Relaxed point defects in Cu2CdSnTe2S2 (C2)

Each is one defect in a periodic cell, named by the atoms that it adds and removes. Nearby atoms may have rearranged, and its site needn't be the most stable one. Unless it was free, the lattice is the bulk crystal's, which may come from another functional.

S in place of one Cd atom (Cd5Cu12S13Sn6Te12, charge +1, atomic moments summing to 0.8 μB), loosely relaxed in r2SCAN+rVV10:
48
Lattice="-3.8411 8.7987 -5.3013 3.8411 8.7987 5.3013 5.2146 0 -10.5585" pbc="T T T"
S 2.294 10.223 -13.426
Cu 2.796 5.826 -12.164
Cu 2.917 11.869 -11.997
Te 0.967 7.282 -11.095
Te 3.287 4.282 -10.09
S 5.037 1.956 -9.883
Te 3.071 10.319 -9.925
Cu 1.174 8.794 -8.964
S 5.998 7.278 -8.522
S -0.535 10.239 -8.538
S 5.911 13.237 -8.518
Sn 3.941 0.144 -7.977
Sn 3.941 6.004 -7.987
Sn 3.873 11.977 -7.87
S 1.881 7.277 -7.423
S 1.766 13.214 -7.357
Cu 6.574 8.802 -6.953
Cu 0.143 5.902 -6.887
Cu 0.044 11.781 -6.942
Te 4.755 4.452 -5.857
Te -1.69 7.452 -5.893
Te 4.761 10.311 -5.851
Cd 2.575 2.767 -5.293
Cd 2.596 8.599 -5.335
Cd 2.59 14.469 -5.261
Te 6.871 7.356 -4.76
Te 0.439 10.339 -4.766
Te 0.441 4.497 -4.72
Cu 5.056 5.884 -3.685
Cu 5.161 11.795 -3.711
Cu -1.323 8.798 -3.648
S 3.378 7.372 -3.222
S 3.426 13.194 -3.203
Sn 1.365 11.909 -2.685
Sn 1.179 0.259 -2.634
Sn 1.375 6.048 -2.625
S -0.655 13.246 -2.159
S -0.708 7.302 -2.063
S 5.744 10.258 -2.089
Cu 4.021 8.846 -1.603
Te 1.958 4.327 -0.594
Te 2.175 10.344 -0.581
Cd 0.024 14.521 -0.063
Cd 0.028 8.639 -0.002
Te 4.28 7.389 0.556
Cu 2.434 5.808 1.429
Cu 2.398 11.797 1.589
S 2.981 10.303 3.142

Cd in place of one S atom (Cd7Cu12S11Sn6Te12, charge +2), relaxed in r2SCAN+rVV10:
48
Lattice="-3.8411 8.7987 -5.3013 3.8411 8.7987 5.3013 5.2146 0 -10.5585" pbc="T T T"
Cd 2.829 10.511 -13.71
Cu 2.664 5.848 -12.17
Cu 3.068 12.119 -11.604
Te 0.895 7.469 -11.273
Cd 5.023 2.747 -10.606
Cd 5.227 8.58 -10.528
Cd 5.146 14.479 -10.455
Te 2.929 4.447 -9.978
Te 3.02 10.229 -9.94
Cu 1.108 8.715 -8.996
S 5.945 7.295 -8.455
S -0.525 10.21 -8.473
S 5.938 13.121 -8.45
Sn 3.998 0.376 -8.085
Sn 3.888 6.037 -7.928
Sn 3.887 11.87 -7.863
S 1.822 7.295 -7.368
S 1.836 13.154 -7.303
Cu 0.168 5.823 -6.858
Cu 0.122 11.729 -6.917
Cu 6.544 8.7 -6.779
Te -1.722 7.304 -5.863
Te 4.695 4.422 -5.812
Te 4.725 10.258 -5.791
Cd 2.548 2.655 -5.266
Cd 2.617 8.479 -5.254
Cd 2.653 14.526 -5.289
Te 0.414 4.383 -4.698
Te 0.498 10.349 -4.722
Te 6.819 7.32 -4.612
Cu -0.823 8.444 -3.806
Cu 5.001 5.772 -3.606
Cu 4.996 11.667 -3.607
S 3.367 13.201 -3.205
S 3.335 7.244 -3.139
Sn 1.254 0.163 -2.608
Sn 1.297 5.93 -2.612
Sn 1.367 11.932 -2.587
S 5.678 10.2 -2.053
S -0.671 13.295 -2.142
S -0.746 7.202 -1.996
Cu 3.986 8.756 -1.598
Te 2.1 4.336 -0.499
Te 2.168 10.266 -0.544
Te 4.298 7.371 0.58
Cu 2.426 5.905 1.527
Cu 2.417 11.671 1.64
S 2.999 10.168 3.243
